Relaxed structures from a DFT study of La in place of Hf at the head-to-tail 90° domain wall on (011) in polar orthorhombic (Pca21) Hf0.5Zr0.5O2

They can include metastable forms and reference structures, such as a clean host or a free molecule. Learned potentials proposed many of the starting structures, and made any amorphous part.

The defect with the wall at one place (Hf43LaO176Zr44, charge -1), relaxed in r2SCAN+rVV10:
264
Lattice="7.1427 5.2514 0 0 10.5027 0 3.5713 -0.0123 39.4817" pbc="T T T"
O 1.468 3.405 0.34
O 1.468 8.656 0.342
O 4.929 3.73 0.806
O 1.535 6.098 0.809
O 4.93 8.982 0.806
O 1.536 11.35 0.809
Zr 3.211 2.505 0.934
Zr 3.211 7.756 0.934
Zr 6.747 7.958 0.868
Zr 6.746 13.209 0.866
O 5.069 6.359 1.001
O 5.071 11.611 1.002
O 6.829 9.709 2.2
O 6.828 14.961 2.2
O 2.993 4.12 2.515
O 2.993 9.371 2.515
Hf 4.881 5.072 2.634
O 7.176 7.106 2.647
Hf 4.881 10.323 2.634
O 7.176 12.358 2.646
O 3.201 6.713 2.75
Hf 1.354 5.425 2.772
Hf 1.354 10.676 2.772
O 3.202 11.964 2.75
O 4.983 8.596 3.896
O 4.982 13.848 3.896
Zr 3.03 2.785 4.427
O 1.187 3.825 4.367
O 5.414 5.965 4.374
Zr 3.031 8.036 4.427
O 1.187 9.077 4.367
O 5.414 11.217 4.374
O 1.444 1.198 4.628
O 1.444 6.45 4.628
Zr 6.688 7.726 4.573
Zr 6.688 12.978 4.572
O 3.202 4.54 5.692
O 3.202 9.792 5.692
O 3.692 7.174 6.15
O 6.503 9.316 6.147
O 3.692 12.425 6.15
O 6.503 14.568 6.147
Hf 1.223 5.089 6.215
Hf 1.223 10.34 6.215
Hf 4.898 5.42 6.347
Hf 4.898 10.671 6.347
O 6.768 6.66 6.412
O 6.768 11.912 6.412
O 1.395 3.343 7.438
O 1.395 8.594 7.438
O 4.717 3.85 7.933
O 1.873 5.956 7.926
O 4.717 9.101 7.933
O 1.873 11.207 7.926
Zr 6.56 8.041 8.016
Zr 6.56 13.292 8.016
Zr 3.097 2.479 8.127
Zr 3.097 7.73 8.127
O 4.974 6.464 8.208
O 4.974 11.715 8.208
O 6.748 4.529 9.301
O 6.748 9.78 9.301
O 2.922 4.063 9.706
O 7.255 7.16 9.711
O 2.922 9.314 9.706
O 7.254 12.412 9.711
Hf 4.757 5.104 9.793
Hf 4.757 10.356 9.794
Hf 1.324 5.408 9.922
Hf 1.324 10.659 9.922
O 3.153 6.671 9.975
O 3.153 11.923 9.975
O 4.928 3.374 11.04
O 4.928 8.625 11.04
O 1.214 3.817 11.503
O 5.332 6.016 11.491
O 1.214 9.068 11.503
O 5.332 11.268 11.491
Zr 2.997 2.746 11.612
Zr 2.997 7.997 11.612
Zr 6.663 7.77 11.68
Zr 6.663 13.021 11.681
O 1.381 1.17 11.78
O 1.381 6.421 11.78
O 6.531 4.136 13.148
O 3.185 4.43 13.082
O 6.531 9.387 13.149
O 3.185 9.682 13.081
O 3.567 1.821 13.329
O 3.566 7.072 13.329
Hf 8.314 10.354 13.398
Hf 8.314 15.605 13.398
Hf 4.919 5.401 13.505
O 6.64 6.741 13.481
Hf 4.919 10.652 13.506
O 6.641 11.992 13.482
O 1.381 3.386 14.648
O 1.381 8.637 14.647
O 5.073 3.743 15.125
O 5.072 8.994 15.125
Zr 3.251 2.721 15.228
O 8.415 6.081 15.161
Zr 3.25 7.971 15.229
O 8.417 11.333 15.161
Zr 6.787 7.74 15.312
Zr 6.787 12.991 15.312
O 4.919 6.374 15.36
O 4.921 11.625 15.361
O 3.16 4.473 16.512
O 3.159 9.724 16.512
O 7.005 4.1 16.846
O 7.005 9.351 16.847
O 2.783 1.865 16.985
Hf 5.114 5.062 16.989
O 2.782 7.117 16.987
Hf 5.113 10.312 16.991
Hf 8.633 5.419 17.14
O 6.783 6.687 17.113
Hf 8.633 10.671 17.14
O 6.785 11.939 17.114
O 4.999 3.323 18.204
O 4.997 8.572 18.206
O 4.545 5.948 18.713
O 8.809 9.079 18.7
O 4.545 11.198 18.711
O 8.807 14.334 18.701
Zr 6.954 8.035 18.792
Zr 6.955 13.288 18.792
Zr 3.298 2.459 18.931
Zr 3.293 7.715 18.936
O 8.543 6.455 18.983
O 8.545 11.705 18.985
O 6.77 4.557 19.994
O 6.773 9.803 19.991
O 3.494 4.038 20.48
O 6.265 7.177 20.492
O 3.491 9.297 20.479
O 6.261 12.429 20.485
Hf 8.758 5.079 20.575
Hf 8.763 10.319 20.569
Hf 5.077 5.418 20.703
Hf 5.082 10.664 20.71
O 3.212 1.381 20.762
O 3.213 6.635 20.767
O 8.566 8.55 21.726
O 8.565 13.814 21.709
O 5.289 3.847 22.275
O 8.073 5.932 22.278
O 5.29 9.11 22.274
O 8.059 11.171 22.253
Zr 3.414 2.777 22.363
Zr 3.413 8.053 22.365
Zr 6.878 7.709 22.5
Zr 6.894 12.948 22.487
O 5.007 6.475 22.558
O 5.007 11.724 22.555
O 3.212 4.555 23.514
O 3.227 9.842 23.52
O 2.594 7.224 24.002
O 7.09 9.289 24.043
O 2.708 1.938 24.067
O 7.101 4.007 24.064
Hf 5.223 5.064 24.103
Hf 5.22 10.338 24.148
Hf 8.676 5.418 24.296
Hf 8.676 10.673 24.27
O 6.785 11.877 24.332
O 6.806 6.624 24.367
O 5.026 8.599 25.329
O 5.032 3.401 25.446
O 4.357 6.003 25.63
O 8.868 9.137 25.833
O 8.982 14.38 25.783
Zr 7.029 8.065 25.941
O 4.531 11.21 25.859
Zr 7.065 13.277 25.933
Zr 3.314 2.449 26.094
Zr 3.317 7.718 26.056
O 8.573 11.729 26.129
O 8.631 6.478 26.154
O 7.065 4.484 27.068
O 6.813 9.868 27.133
O 3.334 3.893 27.703
O 6.409 7.312 27.678
O 3.556 9.264 27.682
O 6.273 12.477 27.68
Hf 8.871 5.065 27.757
La 5.146 5.301 27.794
Hf 8.764 10.343 27.751
O 3.122 6.683 27.94
Hf 5.116 10.675 27.878
O 3.26 1.359 27.958
O 8.597 13.851 29.003
O 8.55 8.634 29.078
O 8.125 5.941 29.465
O 5.312 9.125 29.473
O 8.072 11.184 29.48
Zr 3.389 2.741 29.575
O 5.237 3.723 29.645
Zr 3.452 8.017 29.554
Zr 6.878 7.714 29.694
O 5.019 11.666 29.747
Zr 6.902 12.949 29.686
O 4.978 6.544 29.89
O 3.221 4.538 30.832
O 3.24 9.776 30.812
O 7.083 4.035 31.295
Hf 5.214 5.075 31.347
O 9.874 7.143 31.303
O 7.059 9.291 31.32
Hf 5.221 10.332 31.335
O 9.808 12.427 31.277
Hf 8.671 5.391 31.466
Hf 8.66 10.65 31.459
O 6.845 6.627 31.561
O 6.792 11.899 31.552
O 5.035 3.341 32.63
O 5.025 8.57 32.576
O 4.551 5.939 33.068
Zr 7.013 8.01 33.139
O 8.853 9.074 33.082
O 4.56 11.186 33.07
Zr 7.012 13.269 33.142
O 8.851 14.336 33.084
Zr 3.322 7.705 33.233
Zr 3.331 2.455 33.263
O 8.583 11.679 33.341
O 8.6 6.431 33.353
O 6.825 4.498 34.469
O 6.82 9.742 34.465
O 3.494 4.042 34.867
Hf 8.815 5.082 34.924
O 6.315 7.134 34.855
O 3.502 9.29 34.856
Hf 8.807 10.334 34.92
O 6.324 12.384 34.858
Hf 5.099 5.384 35.04
Hf 5.103 10.635 35.045
O 3.269 1.402 35.118
O 3.259 6.656 35.104
O 8.637 8.612 36.211
O 8.639 13.864 36.21
O 8.232 5.993 36.637
O 8.232 11.242 36.636
Zr 3.429 2.724 36.741
O 5.21 3.795 36.66
Zr 3.429 7.97 36.731
O 5.208 9.046 36.662
Zr 6.901 7.746 36.802
Zr 6.902 12.998 36.804
O 5.031 6.392 36.909
O 5.036 11.646 36.915
O 10.38 14.9 38.25
O 7.027 4.098 38.329
O 7.026 9.348 38.33
O 10.381 9.649 38.251
Hf 5.246 5.089 38.528
O 10 7.047 38.466
Hf 5.245 10.338 38.529
O 10 12.299 38.463
Hf 8.646 5.376 38.625
O 6.904 6.711 38.615
Hf 8.645 10.627 38.626
O 6.908 11.963 38.617

The defect with the wall at one place (Hf43LaO176Zr44, charge -1), relaxed in r2SCAN+rVV10:
264
Lattice="7.1427 5.2514 0 0 10.5027 0 3.5713 -0.0123 39.4817" pbc="T T T"
O 1.444 3.39 0.272
O 1.444 8.642 0.272
O 4.894 9 0.75
O 4.894 3.749 0.75
O 1.554 6.086 0.785
O 1.553 11.338 0.786
Zr 3.18 2.493 0.937
Zr 3.18 7.745 0.936
Zr 6.716 7.978 0.853
Zr 6.715 13.23 0.852
O 5.048 6.38 0.984
O 5.046 11.631 0.985
O 6.807 9.73 2.136
O 6.807 14.982 2.136
O 2.962 4.105 2.471
O 2.962 9.356 2.472
Hf 4.853 5.068 2.614
O 7.185 7.124 2.611
Hf 4.854 10.318 2.615
O 7.184 12.374 2.609
O 3.185 6.692 2.738
O 3.183 11.945 2.74
Hf 1.334 5.425 2.764
Hf 1.334 10.676 2.765
O 4.97 8.577 3.83
O 4.968 13.831 3.828
O 1.16 3.838 4.325
O 5.423 5.954 4.337
O 1.157 9.086 4.324
O 5.422 11.204 4.335
Zr 3.011 2.791 4.416
Zr 3.013 8.041 4.417
O 1.422 1.208 4.609
O 1.424 6.462 4.607
Zr 6.674 7.721 4.56
Zr 6.669 12.968 4.556
O 3.197 4.563 5.619
O 3.193 9.809 5.615
O 3.701 7.183 6.116
O 6.476 9.303 6.103
O 3.706 12.435 6.109
O 6.473 14.547 6.104
Hf 1.209 5.085 6.2
Hf 1.203 10.325 6.193
Hf 4.889 5.424 6.327
Hf 4.884 10.67 6.334
O 6.753 6.642 6.391
O 6.754 11.89 6.386
O 1.401 3.317 7.333
O 1.4 8.556 7.35
O 4.677 3.853 7.899
O 1.894 5.938 7.903
O 4.676 9.116 7.898
O 1.908 11.177 7.877
Zr 6.554 8.06 7.989
Zr 6.552 13.286 7.987
Zr 3.072 2.451 8.112
Zr 3.088 7.715 8.125
O 4.96 6.482 8.182
O 4.959 11.73 8.179
O 6.755 4.562 9.138
O 6.739 9.849 9.144
O 7.373 7.231 9.626
O 2.865 4.013 9.688
Hf 4.744 5.07 9.727
O 2.877 9.296 9.667
O 7.259 12.447 9.691
Hf 4.747 10.345 9.773
Hf 1.291 5.424 9.921
Hf 1.291 10.679 9.895
O 3.16 6.631 9.991
O 3.181 11.883 9.956
O 4.94 8.605 10.953
O 4.934 3.408 11.07
O 5.609 6.01 11.255
O 8.126 9.135 11.407
O 1.098 9.143 11.457
O 5.436 11.216 11.483
Zr 2.9 2.78 11.557
Zr 2.937 8.072 11.565
Zr 6.649 7.723 11.68
Zr 6.652 12.959 11.719
O 1.393 1.232 11.754
O 1.335 6.485 11.779
O 2.9 4.49 12.691
O 3.153 9.875 12.757
O 3.693 1.981 13.304
O 3.558 7.318 13.302
O 6.41 9.27 13.307
O 6.632 14.403 13.327
La 4.82 5.308 13.418
Hf 8.238 10.323 13.382
Hf 8.345 15.601 13.375
Hf 4.85 10.681 13.503
O 6.844 6.688 13.564
O 6.706 11.868 13.583
O 1.37 3.354 14.627
O 1.416 8.639 14.702
O 1.894 0.687 15.104
O 1.843 5.947 15.089
O 4.654 9.131 15.098
Zr 6.515 8.023 15.179
Zr 6.577 13.251 15.2
Zr 3.064 2.452 15.31
O 4.729 3.73 15.269
Zr 3.088 7.72 15.318
O 4.947 11.673 15.372
O 4.987 6.551 15.515
O 6.726 9.782 16.436
O 6.745 4.545 16.456
O 2.882 4.04 16.92
O 7.302 7.182 16.902
O 2.908 9.297 16.944
O 7.235 12.401 16.928
Hf 4.752 5.081 16.972
Hf 4.746 10.338 16.959
Hf 8.449 5.405 17.084
Hf 8.439 10.649 17.091
O 3.174 1.402 17.177
O 3.121 6.633 17.185
O 4.942 8.576 18.2
O 4.931 3.347 18.255
O 5.415 5.945 18.692
O 8.258 9.091 18.708
O 5.407 11.192 18.694
O 8.257 14.332 18.706
Zr 2.955 2.773 18.766
Zr 2.954 8.016 18.764
Zr 6.645 7.712 18.858
Zr 6.635 12.964 18.888
O 8.525 6.434 18.966
O 8.509 11.689 18.978
O 3.141 4.504 20.093
O 3.147 9.748 20.089
O 3.643 1.887 20.482
O 6.473 4.048 20.492
Hf 8.302 5.089 20.545
O 3.652 7.141 20.479
O 6.465 9.296 20.48
Hf 8.295 10.339 20.549
Hf 4.867 5.39 20.664
O 6.708 6.662 20.729
Hf 4.864 10.641 20.67
O 6.698 11.911 20.742
O 8.47 8.618 21.834
O 8.473 13.869 21.835
O 4.757 3.8 22.285
O 8.878 5.996 22.26
O 4.759 9.052 22.286
O 8.878 11.249 22.261
Zr 3.065 2.501 22.429
Zr 3.067 7.752 22.427
Zr 6.539 7.976 22.355
Zr 6.539 13.233 22.365
O 4.936 6.397 22.534
O 4.931 11.652 22.54
O 6.729 4.404 23.875
O 6.729 9.655 23.874
O 2.941 4.103 23.954
O 2.942 9.353 23.955
O 7.11 7.054 24.087
O 7.111 12.305 24.09
O 3.059 1.466 24.242
Hf 4.721 5.094 24.152
O 3.063 6.716 24.24
Hf 4.722 10.344 24.153
Hf 8.464 10.632 24.25
Hf 8.465 5.381 24.25
O 4.927 3.398 25.446
O 4.928 8.649 25.448
O 4.862 6.092 25.915
O 8.609 8.975 25.912
O 4.862 11.344 25.915
O 8.608 14.226 25.912
Zr 3.185 2.498 26.04
Zr 3.184 7.75 26.039
Zr 6.792 7.95 25.972
Zr 6.791 13.202 25.974
O 8.467 6.352 26.108
O 8.469 11.604 26.107
O 6.71 4.45 27.307
O 6.71 9.702 27.306
O 3.403 4.114 27.621
O 3.402 9.365 27.621
Hf 8.657 5.065 27.74
Hf 8.657 10.316 27.74
O 6.363 7.099 27.753
O 6.364 12.35 27.753
O 3.194 1.455 27.855
Hf 5.042 5.418 27.878
O 3.195 6.707 27.855
Hf 5.042 10.669 27.878
O 8.556 8.59 29.002
O 8.556 13.841 29.002
Zr 3.365 2.778 29.533
O 5.209 3.818 29.473
O 8.125 5.959 29.48
Zr 3.365 8.029 29.533
O 5.209 9.07 29.473
O 8.125 11.21 29.48
O 4.952 6.442 29.734
Zr 6.851 7.719 29.678
O 4.952 11.694 29.734
Zr 6.851 12.971 29.679
O 3.194 4.533 30.798
O 3.194 9.784 30.798
O 7.035 4.058 31.253
Hf 5.173 5.082 31.321
O 9.847 7.166 31.256
O 7.035 9.309 31.253
Hf 5.173 10.333 31.321
O 9.847 12.418 31.256
Hf 8.64 5.413 31.453
O 6.771 6.654 31.518
Hf 8.64 10.664 31.453
O 6.771 11.905 31.518
O 5.001 3.336 32.545
O 5.001 8.587 32.545
O 4.523 5.949 33.032
O 8.821 9.093 33.039
O 4.523 11.2 33.032
O 8.821 14.345 33.039
Zr 6.979 8.034 33.121
Zr 6.979 13.285 33.122
Zr 3.3 2.472 33.233
Zr 3.3 7.723 33.233
O 8.565 6.456 33.313
O 8.565 11.708 33.313
O 6.791 4.521 34.408
O 6.791 9.773 34.408
O 3.474 4.056 34.812
O 6.284 7.153 34.817
O 3.474 9.307 34.812
O 6.285 12.404 34.817
Hf 8.782 5.098 34.9
Hf 8.782 10.349 34.9
Hf 5.072 5.401 35.028
Hf 5.072 10.652 35.028
O 3.243 1.413 35.081
O 3.243 6.664 35.081
O 8.611 8.618 36.146
O 8.611 13.87 36.146
O 5.181 3.81 36.609
O 8.208 6.01 36.597
O 5.181 9.061 36.609
O 8.208 11.261 36.597
Zr 3.399 2.738 36.718
Zr 3.399 7.99 36.718
Zr 6.876 7.763 36.786
Zr 6.876 13.014 36.786
O 5.014 6.414 36.886
O 5.015 11.665 36.886
O 10.354 9.674 38.188
O 10.354 14.925 38.189
O 7.007 4.129 38.253
O 7.007 9.381 38.254
O 9.974 7.064 38.435
O 9.973 12.316 38.435
Hf 5.224 5.095 38.504
Hf 5.224 10.347 38.504
Hf 8.62 5.394 38.611
O 6.899 6.735 38.587
Hf 8.62 10.645 38.612
O 6.898 11.986 38.587

The defect with the wall at one place (Hf43LaO176Zr44, charge -1), relaxed in r2SCAN+rVV10:
264
Lattice="7.1427 5.2514 0 0 10.5027 0 3.5713 -0.0123 39.4817" pbc="T T T"
O 1.468 3.4 0.301
O 1.468 8.652 0.301
O 4.928 3.739 0.773
O 1.545 6.098 0.791
O 4.928 8.991 0.773
O 1.545 11.35 0.791
Zr 3.21 2.504 0.928
Zr 3.21 7.756 0.928
Zr 6.746 7.965 0.856
Zr 6.746 13.216 0.856
O 5.072 6.369 0.988
O 5.072 11.621 0.988
O 6.83 9.718 2.165
O 6.83 14.969 2.165
O 2.99 4.118 2.485
O 2.99 9.37 2.485
Hf 4.881 5.072 2.62
O 7.186 7.113 2.626
Hf 4.881 10.324 2.619
O 7.186 12.364 2.626
O 3.201 6.708 2.735
O 3.201 11.959 2.735
Hf 1.354 5.427 2.763
Hf 1.354 10.678 2.763
O 4.984 8.592 3.86
O 4.984 13.843 3.86
O 1.184 3.831 4.338
O 1.184 9.083 4.339
Zr 3.031 2.789 4.415
O 5.423 5.964 4.351
Zr 3.031 8.04 4.415
O 5.423 11.215 4.35
O 1.442 1.206 4.612
O 1.442 6.457 4.612
Zr 6.688 7.727 4.561
Zr 6.688 12.978 4.562
O 3.204 4.548 5.656
O 3.204 9.799 5.656
O 3.7 7.178 6.125
O 6.502 9.316 6.119
O 3.7 12.43 6.124
O 6.502 14.567 6.119
Hf 1.223 5.09 6.2
Hf 1.223 10.342 6.2
Hf 4.9 5.422 6.335
Hf 4.9 10.673 6.335
O 6.765 6.658 6.395
O 6.765 11.909 6.395
O 1.397 3.341 7.405
O 1.397 8.592 7.405
O 4.718 3.854 7.902
O 1.878 5.958 7.899
O 4.719 9.107 7.903
O 1.879 11.209 7.899
Zr 6.561 8.043 8.002
Zr 6.561 13.294 8.003
Zr 3.098 2.483 8.115
Zr 3.098 7.734 8.114
O 4.972 6.47 8.188
O 4.972 11.721 8.188
O 6.75 4.531 9.277
O 6.75 9.782 9.28
O 2.924 4.065 9.673
O 7.26 7.16 9.684
O 2.926 9.317 9.671
O 7.255 12.409 9.686
Hf 4.758 5.108 9.781
Hf 4.757 10.361 9.78
Hf 1.328 5.407 9.908
Hf 1.329 10.658 9.906
O 3.145 6.673 9.95
O 3.148 11.924 9.952
O 4.928 3.374 11.006
O 4.929 8.629 11.005
O 1.235 3.811 11.478
O 5.309 6.037 11.465
O 1.237 9.056 11.471
O 5.311 11.286 11.473
Zr 3.009 2.739 11.604
Zr 3.013 7.987 11.601
Zr 6.67 7.783 11.661
Zr 6.67 13.029 11.666
O 1.379 1.163 11.757
O 1.377 6.415 11.76
O 6.536 4.169 13.067
O 3.202 4.42 13.078
O 6.533 9.425 13.082
O 3.202 9.67 13.069
O 3.546 1.806 13.323
O 3.546 7.054 13.319
O 6.625 6.772 13.449
Hf 8.322 10.353 13.388
Hf 8.324 15.592 13.374
Hf 4.934 5.413 13.498
Hf 4.927 10.67 13.496
O 6.631 12.02 13.466
O 1.383 3.364 14.591
O 1.382 8.605 14.6
O 5.125 3.768 15.097
O 8.319 6.024 15.147
O 5.111 9.002 15.104
Zr 3.278 2.775 15.204
Zr 3.267 7.983 15.209
O 8.367 11.303 15.166
O 4.936 6.397 15.346
Zr 6.821 7.702 15.318
Zr 6.809 12.969 15.336
O 4.933 11.653 15.357
O 3.193 4.531 16.438
O 3.169 9.739 16.443
O 7.03 4.083 16.837
O 2.658 1.945 16.91
O 7.043 9.301 16.857
Hf 5.141 10.286 16.938
Hf 5.142 5.076 16.989
O 2.787 7.144 16.972
Hf 8.656 5.423 17.132
O 6.757 6.656 17.122
O 6.797 11.906 17.146
Hf 8.661 10.67 17.159
O 5.016 3.358 18.209
O 5.019 8.656 18.331
O 4.396 11.27 18.492
O 1.788 3.849 18.634
O 4.544 5.962 18.724
O 8.819 14.363 18.682
Zr 7.024 8.024 18.782
Zr 6.986 13.315 18.787
Zr 3.3 2.466 18.912
O 8.534 6.467 18.977
Zr 3.294 7.699 18.96
O 8.599 11.72 19.002
O 7.039 9.724 19.927
O 6.789 4.606 19.998
O 3.527 4.017 20.533
O 6.264 7.218 20.537
O 6.4 12.555 20.528
Hf 8.73 5.087 20.606
O 3.302 9.152 20.556
Hf 8.84 10.311 20.613
La 5.122 10.55 20.649
Hf 5.095 5.42 20.735
O 3.095 1.431 20.787
O 3.234 6.61 20.812
O 8.573 8.597 21.86
O 8.527 13.882 21.937
O 5.287 3.868 22.326
O 8.05 5.93 22.337
O 8.098 11.188 22.32
Zr 3.425 2.764 22.407
Zr 3.363 7.995 22.431
Zr 6.879 7.694 22.542
O 5.214 8.972 22.498
Zr 6.854 12.962 22.549
O 4.996 6.414 22.602
O 4.953 11.794 22.743
O 3.216 4.529 23.658
O 3.198 9.794 23.68
O 2.637 1.927 24.131
O 7.065 9.281 24.148
O 7.039 4.035 24.171
Hf 5.197 5.075 24.188
O 2.702 7.146 24.157
Hf 5.191 10.321 24.201
Hf 8.637 5.399 24.314
Hf 8.647 10.643 24.32
O 6.766 6.643 24.409
O 6.819 11.875 24.416
O 4.996 3.307 25.413
O 5.006 8.58 25.467
O 4.521 5.927 25.922
O 8.843 9.092 25.938
O 4.514 11.184 25.921
O 8.843 14.332 25.936
Zr 6.99 8.026 25.993
Zr 6.992 13.268 25.99
Zr 3.297 2.445 26.087
Zr 3.307 7.697 26.117
O 8.559 6.433 26.197
O 8.575 11.688 26.208
O 6.789 4.528 27.246
O 6.794 9.787 27.25
O 3.501 4.028 27.712
O 6.28 7.157 27.711
O 3.493 9.283 27.723
O 6.271 12.411 27.709
Hf 8.783 5.071 27.766
Hf 8.79 10.322 27.77
Hf 5.089 5.4 27.891
Hf 5.084 10.653 27.887
O 3.217 1.389 27.97
O 3.226 6.638 27.982
O 8.587 8.566 28.987
O 8.585 13.817 28.989
O 5.282 3.835 29.503
O 8.105 5.93 29.488
O 5.284 9.086 29.502
O 8.105 11.184 29.489
Zr 3.433 2.77 29.554
Zr 3.434 8.025 29.564
Zr 6.889 7.7 29.671
Zr 6.888 12.951 29.669
O 5.01 6.443 29.767
O 5.006 11.691 29.762
O 3.231 4.535 30.806
O 3.231 9.786 30.81
O 7.081 4.035 31.28
Hf 5.226 5.075 31.335
O 9.861 7.162 31.273
O 7.081 9.286 31.28
Hf 5.227 10.327 31.334
O 9.861 12.414 31.276
Hf 8.671 5.405 31.461
O 6.808 6.641 31.541
Hf 8.672 10.655 31.46
O 6.806 11.893 31.54
O 5.032 3.325 32.559
O 5.032 8.576 32.558
O 4.552 5.938 33.05
O 4.553 11.189 33.049
Zr 7.017 8.023 33.129
O 8.858 9.087 33.062
Zr 7.017 13.274 33.128
O 8.857 14.339 33.063
Zr 3.331 2.46 33.239
Zr 3.332 7.712 33.242
O 8.594 6.445 33.332
O 8.593 11.696 33.332
O 6.821 4.511 34.426
O 6.821 9.762 34.426
O 3.506 4.044 34.835
O 6.312 7.147 34.834
O 3.506 9.296 34.835
O 6.312 12.399 34.834
Hf 8.814 5.087 34.909
Hf 8.814 10.339 34.909
Hf 5.104 5.393 35.035
Hf 5.104 10.645 35.035
O 3.268 1.404 35.096
O 3.267 6.656 35.097
O 8.639 8.612 36.171
O 8.639 13.864 36.171
O 5.215 3.806 36.632
O 8.226 5.996 36.612
O 5.215 9.058 36.632
O 8.226 11.247 36.612
Zr 3.432 2.733 36.723
Zr 3.432 7.984 36.724
Zr 6.904 7.753 36.793
Zr 6.904 13.005 36.793
O 5.038 6.408 36.898
O 5.038 11.659 36.898
O 10.382 9.666 38.209
O 10.382 14.918 38.209
O 7.032 4.109 38.293
O 7.032 9.36 38.293
O 9.993 7.061 38.443
O 9.993 12.312 38.443
Hf 5.25 5.093 38.513
Hf 5.25 10.345 38.513
Hf 8.647 5.384 38.615
O 6.914 6.719 38.6
Hf 8.647 10.636 38.615
O 6.914 11.97 38.6
